Relaxed structures from a DFT study of CF adsorbed on Ru(0001)

They can include metastable forms and reference structures, such as a clean host or a free molecule. Learned potentials proposed many of the starting structures, and made any amorphous part.

A slab (CFRu64), relaxed in rev-vdW-DF2 with the first 32 atoms held:
66
Lattice="10.8425 0 0 -5.4212 9.3898 0 0 0 22.5" pbc="T T F"
Ru 0 1.565 6
Ru 2.711 1.565 6
Ru 5.421 1.565 6
Ru 8.132 1.565 6
Ru -1.355 3.912 6
Ru 1.355 3.912 6
Ru 4.066 3.912 6
Ru 6.777 3.912 6
Ru -2.711 6.26 6
Ru 0 6.26 6
Ru 2.711 6.26 6
Ru 5.421 6.26 6
Ru -4.066 8.607 6
Ru -1.355 8.607 6
Ru 1.355 8.607 6
Ru 4.066 8.607 6
Ru 1.355 0.783 8.138
Ru 4.066 0.783 8.138
Ru 6.777 0.783 8.138
Ru 9.487 0.783 8.138
Ru 0 3.13 8.138
Ru 2.711 3.13 8.138
Ru 5.421 3.13 8.138
Ru 8.132 3.13 8.138
Ru -1.355 5.477 8.138
Ru 1.355 5.477 8.138
Ru 4.066 5.477 8.138
Ru 6.777 5.477 8.138
Ru -2.711 7.825 8.138
Ru 0 7.825 8.138
Ru 2.711 7.825 8.138
Ru 5.421 7.825 8.138
Ru 0.009 1.56 10.265
Ru 2.719 1.551 10.268
Ru 5.428 1.558 10.265
Ru 8.138 1.56 10.268
Ru -1.348 3.91 10.268
Ru 1.365 3.914 10.271
Ru 4.066 3.912 10.274
Ru 6.783 3.909 10.267
Ru -2.701 6.258 10.265
Ru 0.015 6.255 10.272
Ru 2.718 6.256 10.259
Ru 5.422 6.26 10.274
Ru -4.049 8.608 10.268
Ru -1.359 8.61 10.269
Ru 1.367 8.597 10.272
Ru 4.069 8.599 10.271
Ru 1.353 0.784 12.329
Ru 4.08 0.788 12.331
Ru 6.784 0.768 12.332
Ru 9.487 0.769 12.332
Ru 0.011 3.137 12.332
Ru 2.712 3.084 12.33
Ru 5.415 3.139 12.331
Ru 8.134 3.129 12.328
Ru -1.339 5.479 12.332
Ru 6.766 5.479 12.331
Ru -2.709 7.811 12.331
Ru -0.031 7.843 12.329
Ru 5.462 7.847 12.33
Ru 1.296 5.44 12.412
Ru 4.13 5.441 12.405
Ru 2.714 7.895 12.412
C 2.716 6.257 13.59
F 2.716 6.257 14.934

A slab (CFRu64), relaxed in rev-vdW-DF2 with the first 32 atoms held:
66
Lattice="10.8425 0 0 -5.4212 9.3898 0 0 0 22.5" pbc="T T F"
Ru 0 1.565 6
Ru 2.711 1.565 6
Ru 5.421 1.565 6
Ru 8.132 1.565 6
Ru -1.355 3.912 6
Ru 1.355 3.912 6
Ru 4.066 3.912 6
Ru 6.777 3.912 6
Ru -2.711 6.26 6
Ru 0 6.26 6
Ru 2.711 6.26 6
Ru 5.421 6.26 6
Ru -4.066 8.607 6
Ru -1.355 8.607 6
Ru 1.355 8.607 6
Ru 4.066 8.607 6
Ru 1.355 0.783 8.138
Ru 4.066 0.783 8.138
Ru 6.777 0.783 8.138
Ru 9.487 0.783 8.138
Ru 0 3.13 8.138
Ru 2.711 3.13 8.138
Ru 5.421 3.13 8.138
Ru 8.132 3.13 8.138
Ru -1.355 5.477 8.138
Ru 1.355 5.477 8.138
Ru 4.066 5.477 8.138
Ru 6.777 5.477 8.138
Ru -2.711 7.825 8.138
Ru 0 7.825 8.138
Ru 2.711 7.825 8.138
Ru 5.421 7.825 8.138
Ru 0.015 1.569 10.233
Ru 5.418 1.567 10.231
Ru 2.714 6.245 10.232
Ru 2.719 1.56 10.274
Ru 8.139 1.556 10.28
Ru -1.345 3.905 10.268
Ru 1.36 3.91 10.271
Ru 4.075 3.908 10.274
Ru 6.779 3.905 10.268
Ru -2.705 6.257 10.264
Ru 0.012 6.255 10.268
Ru 5.423 6.253 10.267
Ru -4.059 8.609 10.267
Ru -1.348 8.609 10.268
Ru 1.366 8.605 10.28
Ru 4.066 8.607 10.277
Ru 1.348 0.777 12.326
Ru 4.076 0.775 12.327
Ru -0.005 3.123 12.328
Ru 2.712 3.128 12.331
Ru 5.433 3.125 12.328
Ru 8.137 3.163 12.335
Ru -1.355 5.477 12.325
Ru 1.359 5.486 12.328
Ru 4.068 5.487 12.326
Ru 6.776 5.476 12.327
Ru -2.709 7.826 12.327
Ru -0.025 7.804 12.335
Ru 5.451 7.807 12.332
Ru 6.772 0.785 12.419
Ru 9.495 0.78 12.426
Ru 2.717 7.82 12.427
C 8.129 0 13.708
F 8.129 0 15.042
